Relaxed surfaces of Sr3F4Cl2 (Amm2)

Miller indices refer to the conventional cell with roughly a = 4.0 Å, b = 11.9 Å, c = 6.8 Å. A slab's termination, or an adsorbate's site, needn't be the most stable one. Unless it was free, the lattice is the bulk crystal's, which may come from another functional.

A (111) slab (16 Cl, 32 F and 24 Sr atoms), relaxed in r2SCAN+rVV10 with the first 28 atoms held:
72
Lattice="7.7894 0 0 1.9865 12.5281 0 0 0 28.4727" pbc="T T F"
Sr 4.983 2.144 12.011
Sr 2.082 8.409 12.011
Cl 7.116 4.11 12.529
Cl 4.214 10.374 12.529
Sr 0.887 0.477 12.603
Sr 5.775 6.741 12.603
Sr 2.082 5.009 12.968
Sr 6.97 11.274 12.968
F 3.54 0.674 13.303
F 8.428 6.938 13.303
F 6.417 0.835 13.876
F 3.516 7.099 13.876
F 1.217 2.372 14.236
F 6.105 8.636 14.236
Cl 4.214 3.602 14.436
Cl 9.102 9.867 14.436
F 6.105 5.977 14.985
F 3.204 12.241 14.985
Sr 6.97 3.065 15.279
Sr 4.068 9.329 15.279
Cl 1.313 5.031 15.797
Cl 6.201 11.295 15.797
Sr 2.874 1.397 15.871
Sr 7.762 7.661 15.871
Sr 4.068 5.93 16.236
Sr 8.956 12.194 16.236
F 5.526 1.594 16.571
F 2.625 7.858 16.571
Cl 5.051 7.504 7.569
Cl 0.453 1.618 7.744
F 6.878 12.519 7.908
F 1.281 5.404 8.488
F 7.068 9.82 8.572
Sr 7.698 7.433 8.695
Sr 3.069 0.971 8.754
Cl 4.888 3.219 8.967
Cl 2.202 9.093 9.03
Sr 8.639 11.893 9.313
Sr 3.664 5.832 9.497
Sr 7.646 3.763 9.596
Sr 4.935 9.78 9.564
F 3.669 11.832 9.683
F 6.428 5.879 10.007
F 6.533 12.526 10.743
F 7.041 1.497 10.855
F 1.749 6.288 10.928
F 4.232 7.759 10.913
Cl 2.209 2.685 11.018
Cl 7.149 8.888 11.257
F 4.17 5.003 11.732
F 9.057 11.317 11.689
F 5.49 7.85 17.022
F 0.657 1.798 17.089
F 3.307 3.429 17.366
F 8.034 9.518 17.468
Cl 3.28 10.89 17.697
Cl 6.23 4.633 17.761
F 3.362 0.601 18.179
F 8.282 6.682 18.435
Sr 1.299 4.137 18.594
Sr 4.912 2.319 18.894
Sr 1.946 8.605 18.918
Sr 5.994 10.693 18.969
Sr 6.063 7.197 19.297
Cl 8.366 12.284 19.317
Cl 3.422 5.966 19.416
Sr 1.323 0.793 19.552
F 4.456 8.874 19.557
F 7.507 2.689 19.712
F 2.713 2.692 19.946
F 7.477 8.912 20.049
F 4.739 11.828 20.57

A (010) slab (6 Cl, 12 F and 9 Sr atoms), relaxed in r2SCAN+rVV10:
27
Lattice="3.9337 0 0 0 6.7232 0 0 0 32.4832" pbc="T T F"
Cl 1.967 5.006 7.469
Sr 0 3.351 8.584
F 0 1.032 8.826
Sr 1.967 0.104 10.11
F 1.967 2.792 10.261
F 0 5 10.265
F 0 0.91 11.557
Sr 0 3.247 12.034
Cl 1.967 5.314 12.707
Cl 1.967 1.913 13.746
Sr 0 6.593 14.473
F 0 4.226 14.846
F 0 1.542 16.242
Sr 1.967 3.465 16.242
F 1.967 6.072 16.242
F 0 4.226 17.637
Sr 0 6.593 18.01
Cl 1.967 1.913 18.737
Cl 1.967 5.314 19.776
Sr 0 3.247 20.449
F 0 0.91 20.926
F 1.967 2.792 22.222
F 0 5 22.218
Sr 1.967 0.104 22.373
F 0 1.032 23.657
Sr 0 3.351 23.899
Cl 1.967 5.006 25.014

A (111) slab (8 Cl, 16 F and 12 Sr atoms), relaxed in r2SCAN+rVV10 with the first 14 atoms held:
36
Lattice="6.9034 0 0 3.2739 7.068 0 0 0 28.1119" pbc="T T F"
F 4.046 5.863 11.717
Sr 7.052 5.423 12.011
Cl 2.89 1.116 12.529
Sr 6.844 1.006 12.603
Sr 3.233 3.995 12.968
F 7.78 3.495 13.303
F 8.843 6.174 13.876
F 5.263 2.101 14.236
Cl 5.406 5.338 14.436
F 0.772 0.984 14.985
Sr 3.778 0.544 15.279
Cl 2.89 3.305 15.797
Sr 6.844 3.195 15.871
Sr 3.233 6.184 16.236
Cl 5.293 0.779 7.693
F 1.69 3.204 7.937
Sr 6.451 3.156 8.605
F 4.176 3.894 8.65
Cl 6.215 6.034 9.281
Sr 2.985 1.964 9.387
Sr 3.151 5.949 9.447
F 0.702 1.316 10.036
F 2.013 4.095 10.851
F 8.584 6.955 11.142
Cl 5.359 3.11 11.292
F 7.81 5.704 16.781
F 5.623 1.359 17.227
F 5.269 4.324 17.514
Cl 2.004 0.485 17.845
Sr 3.625 2.922 18.618
F 8.006 3.237 18.636
Sr 6.875 5.39 18.99
Sr 6.593 1.419 19.434
Cl 2.948 5.595 19.646
F 4.307 0.818 19.743
F 5.612 3.467 20.064

A (120) slab (16 Cl, 32 F and 24 Sr atoms), relaxed in r2SCAN+rVV10 with the first 26 atoms held:
72
Lattice="7.9455 0 0 2.2565 12.1837 0 0 0 28.5782" pbc="T T F"
Sr 5.869 2.862 11.959
Sr 3.024 8.954 11.959
F 3.339 2.245 12.642
Sr 2.232 4.617 12.642
F 8.44 8.336 12.642
Sr 7.333 10.708 12.642
Sr 1.242 0.702 13.324
Sr 6.343 6.794 13.324
F 8.48 2.976 13.534
F 5.636 9.068 13.534
Cl 6.325 0.822 14.014
Cl 3.481 6.914 14.014
F 8.39 5.904 14.289
F 5.546 11.996 14.289
Cl 5.666 4.224 14.564
Cl 2.822 10.316 14.564
F 2.631 3.955 15.044
F 7.732 10.047 15.044
Sr 3.921 1.953 15.254
Sr 9.022 8.045 15.254
F 1.392 1.335 15.936
Sr 8.23 3.707 15.936
F 6.493 7.427 15.936
Sr 5.385 9.799 15.936
Sr 4.395 5.884 16.619
Sr 9.496 11.976 16.619
Cl 3.818 0.204 7.711
F 6.924 1.701 7.824
Cl 1.444 5.856 7.9
F 5.761 5.636 8.165
F 2.923 11.064 8.205
Sr 7.224 3.863 8.463
Sr 4.843 9.892 8.542
F 7.385 9.714 8.823
Sr 8.809 11.841 8.944
F 2.978 8.558 9.495
Sr 3.934 5.657 9.623
F 5.129 3.25 9.71
Sr 8.547 7.861 9.826
Sr 3.213 1.702 10.014
F 2.463 3.879 10.301
Cl 8.221 1.598 10.662
Cl 5.654 7.941 10.69
F 5.174 0.6 10.991
Cl 7.584 5.16 11.134
F 9.177 10.332 11.057
F 2.338 6.726 11.219
Cl 4.721 11.229 11.203
F 4.584 4.961 11.89
F 6.294 2.052 16.691
F 3.782 8.243 16.811
Cl 6.553 12.031 17.252
Cl 1.545 6.059 17.427
F 6.443 4.911 17.608
F 3.644 11.065 17.637
Cl 3.493 3.363 17.871
Cl 8.823 9.373 18.004
F 8.417 2.662 18.285
Sr 2 0.98 18.787
Sr 7.078 6.869 18.832
F 4.624 6.667 18.932
F 6.049 9.115 18.981
F 6.983 0.264 19.075
Sr 6.115 2.787 19.106
Sr 3.6 8.983 19.107
Sr 7.279 11.149 19.84
F 4.277 1.153 19.916
Sr 2.903 5.311 20.133
F 2.316 7.552 20.429
F 4.821 4.168 20.575
Cl 8.036 4.855 20.68
Cl 4.479 11.125 20.91

A (011) slab (6 Cl, 12 F and 9 Sr atoms), relaxed in r2SCAN+rVV10 with the first 9 atoms held:
27
Lattice="3.9337 0 0 0 6.9034 0 0 0 31.4706" pbc="T T F"
Cl 1.967 4.013 13.572
Sr 1.967 0.06 13.705
F 0 1.64 13.704
F 0 6.131 15.049
Sr 0 3.125 15.578
F 1.967 1.335 15.992
Cl 1.967 4.772 16.998
Sr 0 0.041 17.297
F 0 2.397 17.898
Cl 1.967 0.647 7.495
F 0 4.899 7.984
Sr 1.967 3.505 8.136
F 0 2.571 9.238
Sr 0 6.808 9.535
F 1.967 4.783 10.188
Cl 1.967 1.454 11.128
Sr 0 3.652 11.469
F 0 6.019 11.941
Cl 1.967 0.289 19.437
Sr 1.967 3.277 19.572
F 0 4.806 19.773
F 0 2.188 20.866
Sr 0 6.543 21.555
F 1.967 4.353 21.81
Sr 0 3.303 22.949
Cl 1.967 1.187 23.297
F 0 5.455 23.57

A (100) slab (12 Cl, 24 F and 18 Sr atoms), relaxed in r2SCAN+rVV10 with the first 28 atoms held:
54
Lattice="6.9034 0 0 0.3557 11.7445 0 0 0 27.201" pbc="T T F"
F 6.027 1.572 11.634
Sr 3.671 2.173 11.634
Sr 6.755 3.892 11.634
F 2.857 4.421 11.634
F 5.27 5.766 11.634
F 2.753 7.444 11.634
Sr 0.397 8.045 11.634
Sr 3.481 9.765 11.634
F 6.487 10.294 11.634
F 1.996 11.639 11.634
Cl 4.013 0.026 13.601
Cl 1.498 2.472 13.601
F 4.964 3.478 13.601
Sr 3.689 5.765 13.601
Cl 0.739 5.898 13.601
Cl 5.127 8.345 13.601
F 1.69 9.351 13.601
Sr 0.415 11.637 13.601
F 6.027 1.572 15.567
Sr 3.671 2.173 15.567
Sr 6.755 3.892 15.567
F 2.857 4.421 15.567
F 5.27 5.766 15.567
F 2.753 7.444 15.567
Sr 0.397 8.045 15.567
Sr 3.481 9.765 15.567
F 6.487 10.294 15.567
F 1.996 11.639 15.567
F 2.076 3.674 6.502
F 5.832 2.284 6.907
Sr 6.934 4.228 7.356
F 4.646 4.951 7.734
Sr 3.752 2.698 7.765
Cl 4.026 0.211 9.384
Cl 1.32 2.452 9.45
Cl 0.82 5.916 9.512
Cl 5.151 8.436 9.55
F 4.831 3.491 9.931
Sr 3.77 5.916 9.859
Sr 0.395 11.523 9.885
F 1.63 9.474 10.081
F 4.904 3.602 17.12
Sr 0.14 0.044 17.342
Sr 3.669 5.651 17.316
F 1.558 9.363 17.27
Cl 4.094 0.044 17.689
Cl 1.521 2.564 17.651
Cl 0.752 6.084 17.817
Cl 4.95 8.324 17.751
Sr 0.478 8.57 19.436
F 1.372 10.823 19.467
Sr 3.66 10.101 19.845
F 2.559 8.156 20.294
F 5.705 9.546 20.699
